Relaxed structures from a DFT study of HCHO adsorbed on bare RuAl(110)

They can include metastable forms and reference structures, such as a clean host or a free molecule. Learned potentials proposed many of the starting structures, and made any amorphous part.

A slab (Al32CH2ORu32), relaxed in rev-vdW-DF2 with the first 32 atoms held:
68
Lattice="11.9714 0 0 -5.9857 8.465 0 0 0 23.1242" pbc="T T F"
Al 1.496 0 5.027
Al 4.489 0 5.027
Al 7.482 0 5.027
Al 10.475 0 5.027
Ru 0 2.116 5.027
Ru 2.993 2.116 5.027
Ru 5.986 2.116 5.027
Ru 8.978 2.116 5.027
Al -1.496 4.233 5.027
Al 1.496 4.233 5.027
Al 4.489 4.233 5.027
Al 7.482 4.233 5.027
Ru -2.993 6.349 5.027
Ru 0 6.349 5.027
Ru 2.993 6.349 5.027
Ru 5.986 6.349 5.027
Ru 0 0 7.143
Ru 2.993 0 7.143
Ru 5.986 0 7.143
Ru 8.978 0 7.143
Al -1.496 2.116 7.143
Al 1.496 2.116 7.143
Al 4.489 2.116 7.143
Al 7.482 2.116 7.143
Ru -2.993 4.233 7.143
Ru 0 4.233 7.143
Ru 2.993 4.233 7.143
Ru 5.986 4.233 7.143
Al -4.489 6.349 7.143
Al -1.496 6.349 7.143
Al 1.496 6.349 7.143
Al 4.489 6.349 7.143
Al 1.497 0 9.231
Al 7.474 0.005 9.229
Ru -0.007 2.13 9.233
Ru 3 2.12 9.241
Ru 5.985 2.12 9.236
Ru 8.974 2.114 9.237
Al -1.509 4.235 9.233
Al 4.481 4.23 9.234
Al 7.485 4.233 9.241
Ru 5.994 6.347 9.232
Ru -2.992 6.351 9.244
Al -1.499 8.462 9.213
Al 4.5 8.463 9.211
Al 1.507 4.228 9.26
Ru 0.013 6.341 9.267
Ru 2.981 6.347 9.283
Ru 5.933 0.056 11.316
Ru 9.007 0.098 11.293
Al 1.507 1.999 11.312
Ru 8.971 4.237 11.334
Ru 5.958 4.263 11.317
Al 4.487 6.355 11.336
Ru -2.947 8.426 11.32
Ru 5.962 8.442 11.319
Al -1.474 2.151 11.373
Al 4.453 2.172 11.357
Al 7.454 2.158 11.379
Ru 0.036 4.155 11.402
Ru 2.885 4.178 11.438
Al -4.485 6.349 11.392
Al -1.456 6.301 11.373
Al 1.491 6.527 11.428
C 1.454 4.425 13.023
O 2.113 5.635 12.987
H 0.236 4.546 13.15
H 1.753 3.805 13.882

A slab (Al32CH2ORu32), relaxed in vdW-DF2 with the first 32 atoms held:
68
Lattice="12.2309 0 0 -6.1155 8.6486 0 0 0 23.6256" pbc="T T F"
Al 1.528 0 5.136
Al 4.586 0 5.136
Al 7.644 0 5.136
Al 10.702 0 5.136
Ru 0 2.162 5.136
Ru 3.058 2.162 5.136
Ru 6.116 2.162 5.136
Ru 9.173 2.162 5.136
Al -1.529 4.324 5.136
Al 1.529 4.324 5.136
Al 4.586 4.324 5.136
Al 7.644 4.324 5.136
Ru -3.058 6.487 5.136
Ru 0 6.487 5.136
Ru 3.058 6.487 5.136
Ru 6.116 6.487 5.136
Ru 0 0 7.298
Ru 3.058 0 7.298
Ru 6.116 0 7.298
Ru 9.173 0 7.298
Al -1.528 2.162 7.298
Al 1.529 2.162 7.298
Al 4.586 2.162 7.298
Al 7.644 2.162 7.298
Ru -3.058 4.324 7.298
Ru 0 4.324 7.298
Ru 3.058 4.324 7.298
Ru 6.116 4.324 7.298
Al -4.586 6.487 7.298
Al -1.528 6.487 7.298
Al 1.529 6.487 7.298
Al 4.586 6.487 7.298
Al 1.531 0 9.428
Al 7.635 0.006 9.429
Ru -0.009 2.17 9.423
Ru 3.065 2.169 9.441
Ru 6.114 2.166 9.432
Ru 9.165 2.164 9.431
Al -1.538 4.326 9.433
Al 4.586 4.323 9.424
Al 7.642 4.325 9.438
Ru -3.058 6.486 9.438
Ru 6.126 6.487 9.423
Al -1.533 8.643 9.408
Al 4.595 8.643 9.405
Al 1.533 4.314 9.463
Ru 0.018 6.475 9.476
Ru 3.045 6.474 9.5
Ru 9.213 0.127 11.538
Al 1.536 2.023 11.544
Ru 6.041 0.073 11.569
Al -1.505 2.207 11.616
Al 4.541 2.237 11.598
Al 7.604 2.209 11.627
Ru 0.016 4.223 11.632
Ru 9.153 4.331 11.576
Ru 6.075 4.366 11.57
Al -1.49 6.432 11.605
Al -4.583 6.49 11.634
Al 4.593 6.504 11.567
Ru -3.011 8.604 11.57
Ru 6.089 8.626 11.566
Ru 2.916 4.242 11.697
Al 1.529 6.744 11.688
O 2.144 5.842 13.236
C 1.558 4.589 13.391
H 0.419 4.624 13.517
H 1.959 4.029 14.237

A slab (Al32CH2ORu32), relaxed in RPBE with the first 32 atoms held:
68
Lattice="12.0857 0 0 -6.0428 8.5458 0 0 0 23.345" pbc="T T F"
Al 1.51 0 5.075
Al 4.532 0 5.075
Al 7.554 0 5.075
Al 10.575 0 5.075
Ru 0 2.137 5.075
Ru 3.022 2.137 5.075
Ru 6.043 2.137 5.075
Ru 9.064 2.137 5.075
Al -1.51 4.273 5.075
Al 1.51 4.273 5.075
Al 4.532 4.273 5.075
Al 7.554 4.273 5.075
Ru -3.022 6.41 5.075
Ru 0 6.41 5.075
Ru 3.022 6.41 5.075
Ru 6.043 6.41 5.075
Ru 0 0 7.212
Ru 3.022 0 7.212
Ru 6.043 0 7.212
Ru 9.064 0 7.212
Al -1.51 2.137 7.212
Al 1.51 2.137 7.212
Al 4.532 2.137 7.212
Al 7.554 2.137 7.212
Ru -3.022 4.273 7.212
Ru 0 4.273 7.212
Ru 3.022 4.273 7.212
Ru 6.043 4.273 7.212
Al -4.532 6.41 7.212
Al -1.51 6.41 7.212
Al 1.51 6.41 7.212
Al 4.532 6.41 7.212
Al 7.545 0.005 9.323
Ru -0.006 2.15 9.316
Ru 3.027 2.138 9.324
Ru 6.04 2.14 9.318
Ru 9.06 2.132 9.319
Al -1.525 4.274 9.326
Al 4.523 4.27 9.329
Al 7.557 4.272 9.336
Ru -3.019 6.411 9.327
Ru 6.051 6.405 9.314
Al -4.532 8.544 9.325
Al -1.512 8.542 9.308
Al 4.543 8.543 9.306
Al 1.523 4.266 9.355
Ru 0.015 6.401 9.351
Ru 3.007 6.408 9.365
Ru 5.996 0.051 11.433
Ru 9.09 0.091 11.408
Al 1.521 2.02 11.402
Al 4.497 2.19 11.442
Ru 6.016 4.3 11.433
Al 4.535 6.414 11.418
Ru -2.976 8.506 11.436
Ru 6.02 8.521 11.437
Al -1.491 2.166 11.453
Al 7.527 2.177 11.459
Ru 0.036 4.191 11.519
Ru 9.057 4.276 11.453
Al -4.528 6.407 11.473
Al -1.471 6.359 11.458
Al 1.508 6.568 11.528
Ru 2.907 4.216 11.563
O 2.122 5.692 13.14
C 1.458 4.481 13.154
H 0.241 4.602 13.268
H 1.745 3.852 14.008
